Relaxed structures: Fd-3m ZnAl2S4(110) on F-43m BeTe(110)

1 cell of ZnAl2S4(110) on 3 of BeTe(110), with [1-10] along [1-1-2]; the film is strained by −2.1% and −2.1% in the plane and +1.6% along its normal. The learned potential PET-MAD placed the film on the substrate, for up to three pairs of terminations. DFT then relaxed up to 6 Å on each side of the interface, with the rest of the substrate held and the rest of the film rigid, and the same atoms of each slab alone.

The interface (24 Al, 30 Be, 48 S, 30 Te and 12 Zn atoms), relaxed in r2SCAN+rVV10:
144
Lattice="3.9915 5.6448 0 -7.983 5.6448 0 0 0 56" pbc="T T F"
Te 0.005 1.301 7.175
Te -3.986 6.946 7.175
Te 0.005 6.946 7.175
Be -1.99 2.413 7.816
Be -5.982 8.058 7.816
Be -1.99 8.058 7.816
Be 0.002 0.013 9.256
Te -5.985 4.237 9.339
Te -1.993 4.237 9.339
Te 1.998 4.237 9.339
Be -3.989 5.658 9.256
Be 0.002 5.658 9.256
Te 0.002 1.399 11.303
Be -1.994 2.812 11.329
Te -3.989 7.044 11.303
Te 0.002 7.044 11.303
Be -5.985 8.457 11.329
Be -1.994 8.457 11.329
Be 0 0 13.3
Te -5.987 4.234 13.3
Te -1.996 4.234 13.3
Te 1.996 4.234 13.3
Be -3.991 5.645 13.3
Be 0 5.645 13.3
Te 0 1.411 15.295
Be -1.996 2.822 15.295
Be 1.996 2.822 15.295
Te -3.991 7.056 15.295
Te 0 7.056 15.295
Be -1.996 8.467 15.295
Be 0 0 17.291
Te -5.987 4.234 17.291
Te -1.996 4.234 17.291
Te 1.996 4.234 17.291
Be -3.991 5.645 17.291
Be 0 5.645 17.291
Te 0 1.411 19.287
Be -1.996 2.822 19.287
Be 1.996 2.822 19.287
Te -3.991 7.056 19.287
Te 0 7.056 19.287
Be -1.996 8.467 19.287
Te -2.006 4.23 21.252
Te 1.996 4.231 21.294
Be -0.012 5.636 21.262
Be -3.99 5.655 21.297
Te -1.99 9.869 21.293
Be -3.982 11.271 21.255
Te 0.025 1.392 23.209
Be -1.971 2.778 23.203
Be 1.996 2.85 23.331
Te -4.011 7.049 23.328
Te -0.021 7.071 23.264
Be -2.035 8.467 23.288
Be -0.022 5.26 24.807
Te -1.987 4.05 25.207
Be -3.875 5.476 25.194
Be 3.87 5.696 25.219
Te 2 4.195 25.403
Te -2.047 9.801 25.436
S -0.112 1.566 26.724
S -3.786 6.23 27.182
Al -6.087 6.309 27.329
S -0.818 5.128 28.546
S 0.882 7.77 28.538
Zn -3.225 8.284 28.467
Zn -2.987 4.404 28.641
Al -1.101 0.972 28.731
S -5.543 8.029 28.857
S -3.139 10.671 28.901
Al 0.7 3.739 29.293
Al -0.148 6.605 30.304
S 1.848 5.277 30.432
S -2.122 7.832 30.541
S -0.169 2.112 30.551
S -4.172 5.105 30.623
Al -6.132 6.431 30.583
Al -5.138 3.656 32.275
Zn 2.835 4.369 32.337
S -6.993 5.111 32.347
S -1.086 5.245 32.254
Al -3.113 6.455 32.272
S -5.15 7.741 32.314
S 0.66 7.825 32.273
Zn -1.251 3.011 32.428
S -4.201 5.108 33.947
S -2.09 7.851 33.946
Al -6.139 6.48 34.089
Al -0.152 6.48 34.091
S -0.093 2.206 34.232
S 1.786 5.108 34.233
Al -1.149 0.834 35.883
Al 0.846 3.656 35.882
Zn -3.173 4.387 35.882
S -1.017 5.139 35.882
S -7.111 5.21 35.883
S 0.825 7.749 35.882
S -5.272 7.819 35.882
Zn -3.118 8.574 35.883
S -0.094 2.207 37.531
S 1.787 5.108 37.532
Al -6.139 6.48 37.676
Al -0.152 6.48 37.675
S -4.201 5.108 37.819
S -2.089 7.851 37.817
Zn -1.122 2.929 39.469
Al -5.141 3.656 39.467
Zn 2.814 4.387 39.468
S -7.004 5.139 39.467
S -1.123 5.21 39.469
Al -3.145 6.479 39.468
S -5.162 7.749 39.468
S 0.715 7.819 39.468
S -4.201 5.108 41.118
S -2.09 7.851 41.117
Al -6.139 6.48 41.26
Al -0.152 6.48 41.262
S -0.093 2.206 41.403
S 1.786 5.108 41.405
Zn -3.239 8.661 42.925
Al 0.894 3.653 43.049
S -1.034 5.1 43.014
Al 2.862 6.437 43.048
S 0.857 7.773 43.013
Zn -3.242 4.434 43.103
S -7.085 5.243 43.087
S -5.291 7.781 43.087
S -0.039 2.167 44.673
S 1.78 5.114 44.745
Al -0.129 6.467 44.718
S -2.078 7.84 44.772
S -4.23 5.126 45.111
Al -6.141 6.479 45.1
Zn -1.334 3.08 46.144
S -1.267 5.236 46.508
Al -3.168 6.776 46.493
S 0.647 7.949 46.514
Al -1.444 9.221 46.495
S -7.032 5.117 46.778
S -5.148 7.779 46.771
Zn 2.692 4.469 46.989
Al -0.045 6.401 48.031
S -1.951 7.747 48.323
S 1.574 5.26 48.839

The strained slab of Fd-3m ZnAl2S4(110) alone (24 Al, 48 S and 12 Zn atoms), relaxed in r2SCAN+rVV10:
84
Lattice="3.9915 5.6448 0 -7.983 5.6448 0 0 0 35.84" pbc="T T F"
S -3.942 5.868 6.975
S 0.16 2.258 7.069
Al -6.006 6.608 7.605
S 0.912 7.688 8.515
S -0.962 5.159 8.61
Zn -3.143 7.26 8.599
Zn -3.079 4.287 8.668
Al -1.008 1.078 8.844
S -7.193 5.141 8.81
Al 0.658 3.628 8.955
S -5.248 8.109 9.1
S 1.787 5.207 10.318
Al -0.131 6.539 10.335
S -2.072 7.822 10.533
S -0.094 2.225 10.599
S -4.204 5.087 10.639
Al -6.167 6.443 10.607
Al -5.133 3.67 12.326
Zn 2.766 4.374 12.264
S -7.024 5.097 12.342
S -1.098 5.248 12.285
Al -3.112 6.458 12.279
S 0.668 7.819 12.278
Zn -1.247 3.018 12.449
S -5.14 7.729 12.358
S -4.199 5.102 13.956
S -2.087 7.846 13.955
Al -6.137 6.474 14.098
Al -0.15 6.475 14.1
S -0.091 2.2 14.241
S 1.788 5.102 14.243
Al -1.147 0.829 15.892
Al 0.848 3.651 15.891
Zn -3.171 4.381 15.892
S -1.015 5.134 15.891
S -7.109 5.205 15.892
S 0.827 7.744 15.892
S -5.27 7.813 15.892
Zn -3.116 8.569 15.893
S -0.092 2.201 17.541
S 1.789 5.102 17.541
Al -6.137 6.475 17.686
Al -0.15 6.474 17.684
S -4.199 5.102 17.828
S -2.086 7.845 17.827
Zn -1.12 2.924 19.478
Al -5.139 3.651 19.477
Zn 2.817 4.381 19.477
S -7.002 5.134 19.477
S -1.121 5.205 19.478
Al -3.143 6.473 19.478
S -5.16 7.744 19.477
S 0.717 7.813 19.477
S -4.199 5.102 21.127
S -2.087 7.846 21.126
Al -6.137 6.474 21.27
Al -0.15 6.475 21.271
S -0.091 2.2 21.413
S 1.788 5.102 21.414
Zn -3.237 8.655 22.934
S -1.032 5.094 23.024
S 0.859 7.768 23.022
Al 0.896 3.647 23.058
Zn -3.24 4.428 23.112
S -7.083 5.238 23.096
Al 2.864 6.431 23.057
S -5.289 7.776 23.096
S -0.037 2.161 24.682
Al -0.127 6.462 24.727
S 1.783 5.108 24.754
S -2.075 7.835 24.781
S -4.228 5.121 25.121
Al -6.139 6.474 25.11
Zn -1.332 3.075 26.154
S -1.264 5.23 26.518
Al -3.166 6.77 26.503
S 0.65 7.943 26.523
Al -1.441 9.216 26.505
S -7.03 5.111 26.787
S -5.146 7.773 26.78
Zn 2.694 4.464 26.999
Al -0.043 6.396 28.04
S -1.949 7.741 28.332
S 1.576 5.254 28.848
